Relaxed structures: RaB2PbO6

In RaB2PbO6, one B atom in 8 was replaced by Al, Si or Zn. All runs used one cell of 40 atoms, in which the atoms and the lattice relaxed.

Al substituting for B in RaB2PbO6 (R-3), 1 in 8, relaxed in r2SCAN:
{"group": "R3", "cell": {"a": 10.273, "c": 18.797}, "sites": [["Al", "3a", 0, 0, 0.3098], ["B", "3a", 0, 0, 0.7301], ["B", "9b", 0.1537, 0.8066, 0.0601], ["B", "9b", 0.1617, 0.8239, 0.6029], ["O", "9b", 0.0004, 0.6996, 0.4057], ["O", "9b", 0.0101, 0.3802, 0.266], ["O", "9b", 0.0231, 0.8119, 0.594], ["O", "9b", 0.0567, 0.8856, 0.263], ["O", "9b", 0.067, 0.2067, 0.0704], ["O", "9b", 0.1353, 0.0016, 0.7321], ["O", "9b", 0.1743, 0.6965, 0.6056], ["O", "9b", 0.1846, 0.4769, 0.048], ["Pb", "3a", 0, 0, 0.0031], ["Pb", "9b", 0.167, 0.3491, 0.3311], ["Ra", "3a", 0, 0, 0.5017], ["Ra", "9b", 0.1786, 0.8175, 0.8394]]}

Al substituting for B in RaB2PbO6 (R-3), 1 in 8, relaxed in PBEsol:
{"group": "R3", "cell": {"a": 10.261, "c": 18.654}, "sites": [["Al", "3a", 0, 0, 0.3108], ["B", "3a", 0, 0, 0.7303], ["B", "9b", 0.1525, 0.8053, 0.0604], ["B", "9b", 0.1607, 0.8223, 0.6026], ["O", "9b", 0.0016, 0.6983, 0.4062], ["O", "9b", 0.0019, 0.1359, 0.7324], ["O", "9b", 0.0065, 0.3789, 0.2659], ["O", "9b", 0.0228, 0.8132, 0.5928], ["O", "9b", 0.059, 0.8878, 0.2615], ["O", "9b", 0.0669, 0.2075, 0.0717], ["O", "9b", 0.1697, 0.6925, 0.6058], ["O", "9b", 0.1873, 0.4783, 0.0479], ["Pb", "3a", 0, 0, 0.0031], ["Pb", "9b", 0.1662, 0.3497, 0.331], ["Ra", "3a", 0, 0, 0.5014], ["Ra", "9b", 0.1799, 0.8163, 0.8398]]}

Si substituting for B in RaB2PbO6 (R-3), 1 in 8, spin-polarized, relaxed in r2SCAN:
{"group": "R3", "cell": {"a": 10.292, "c": 18.89}, "sites": [["B", "3a", 0, 0, 0.7285], ["B", "9b", 0.1563, 0.8211, 0.6018], ["B", "9b", 0.1605, 0.7921, 0.0623], ["O", "9b", 0.0042, 0.1364, 0.7302], ["O", "9b", 0.0122, 0.3841, 0.2645], ["O", "9b", 0.0133, 0.7155, 0.4072], ["O", "9b", 0.0175, 0.8102, 0.5942], ["O", "9b", 0.0543, 0.893, 0.2646], ["O", "9b", 0.0807, 0.2411, 0.0798], ["O", "9b", 0.1673, 0.0397, 0.375], ["O", "9b", 0.1681, 0.695, 0.6038], ["Pb", "3a", 0, 0, 0.004], ["Pb", "9b", 0.1616, 0.3486, 0.3306], ["Ra", "3a", 0, 0, 0.5034], ["Ra", "9b", 0.1757, 0.8142, 0.8372], ["Si", "3a", 0, 0, 0.3104]]}

Si substituting for B in RaB2PbO6 (R-3), 1 in 8, spin-polarized, relaxed in PBEsol:
{"group": "R3", "cell": {"a": 10.273, "c": 18.752}, "sites": [["B", "3a", 0, 0, 0.7291], ["B", "9b", 0.1552, 0.8198, 0.6015], ["B", "9b", 0.1583, 0.7912, 0.0627], ["O", "9b", 0.0077, 0.1386, 0.7309], ["O", "9b", 0.0079, 0.3823, 0.2643], ["O", "9b", 0.0149, 0.7148, 0.4082], ["O", "9b", 0.0176, 0.8129, 0.5933], ["O", "9b", 0.0558, 0.8941, 0.2634], ["O", "9b", 0.0812, 0.2388, 0.0806], ["O", "9b", 0.1625, 0.6908, 0.6038], ["O", "9b", 0.1681, 0.0409, 0.3751], ["Pb", "3a", 0, 0, 0.0037], ["Pb", "9b", 0.1613, 0.3499, 0.3304], ["Ra", "3a", 0, 0, 0.5024], ["Ra", "9b", 0.1774, 0.8135, 0.8372], ["Si", "3a", 0, 0, 0.3105]]}

Zn substituting for B in RaB2PbO6 (R-3), 1 in 8, spin-polarized, relaxed in r2SCAN:
{"group": "R3", "cell": {"a": 10.342, "c": 18.658}, "sites": [["B", "3a", 0, 0, 0.7315], ["B", "9b", 0.1531, 0.8128, 0.0613], ["B", "9b", 0.1604, 0.8219, 0.6026], ["O", "9b", 0.0096, 0.3826, 0.2674], ["O", "9b", 0.0228, 0.8111, 0.5946], ["O", "9b", 0.0361, 0.6699, 0.0713], ["O", "9b", 0.0665, 0.1979, 0.0706], ["O", "9b", 0.0669, 0.886, 0.2572], ["O", "9b", 0.1352, 0.0035, 0.7336], ["O", "9b", 0.1688, 0.464, 0.0534], ["O", "9b", 0.1733, 0.6956, 0.6034], ["Pb", "3a", 0, 0, 0.0006], ["Pb", "9b", 0.1659, 0.3491, 0.3324], ["Ra", "3a", 0, 0, 0.4998], ["Ra", "9b", 0.1797, 0.3617, 0.8381], ["Zn", "3a", 0, 0, 0.3102]]}

Zn substituting for B in RaB2PbO6 (R-3), 1 in 8, spin-polarized, relaxed in PBEsol:
{"group": "R3", "cell": {"a": 10.328, "c": 18.534}, "sites": [["B", "3a", 0, 0, 0.7317], ["B", "9b", 0.1522, 0.8116, 0.0615], ["B", "9b", 0.1594, 0.8204, 0.6026], ["O", "9b", 0.0057, 0.3811, 0.2672], ["O", "9b", 0.0226, 0.8128, 0.5937], ["O", "9b", 0.0338, 0.6687, 0.072], ["O", "9b", 0.0664, 0.1984, 0.072], ["O", "9b", 0.0688, 0.8875, 0.2556], ["O", "9b", 0.1341, 0.0001, 0.7338], ["O", "9b", 0.1689, 0.6917, 0.6038], ["O", "9b", 0.1715, 0.4657, 0.0533], ["Pb", "3a", 0, 0, 0.0009], ["Pb", "9b", 0.1651, 0.3494, 0.3322], ["Ra", "3a", 0, 0, 0.4993], ["Ra", "9b", 0.1811, 0.3638, 0.8384], ["Zn", "3a", 0, 0, 0.3096]]}
